Relaxed crystal structures

PaCu2Si2 (I4/mmm), relaxed in r2SCAN:
{"group": "I4/mmm", "cell": {"a": 3.964, "c": 9.92}, "sites": [["Pa", "2a", 0, 0, 0], ["Cu", "4d", 0, 0.5, 0.25], ["Si", "4e", 0, 0, 0.3819]]}

ZrCu2Si2 (Cmcm), relaxed in r2SCAN:
{"group": "Cmcm", "cell": {"a": 3.695, "b": 21.448, "c": 3.698}, "sites": [["Zr", "4c", 0, 0.8499, 0.25], ["Cu", "4c", 0, 0.04, 0.25], ["Cu", "4c", 0, 0.4596, 0.25], ["Si", "4c", 0, 0.2499, 0.25], ["Si", "4c", 0, 0.6102, 0.25]]}

ZrCu2Si2 (P4/nmm), relaxed in r2SCAN:
{"group": "P4/nmm", "origin": 2, "cell": {"a": 3.79, "c": 9.974}, "sites": [["Zr", "2c", 0.25, 0.25, 0.2542], ["Cu", "2b", 0.75, 0.25, 0.5], ["Cu", "2c", 0.25, 0.25, 0.8628], ["Si", "2a", 0.75, 0.25, 0], ["Si", "2c", 0.25, 0.25, 0.6386]]}
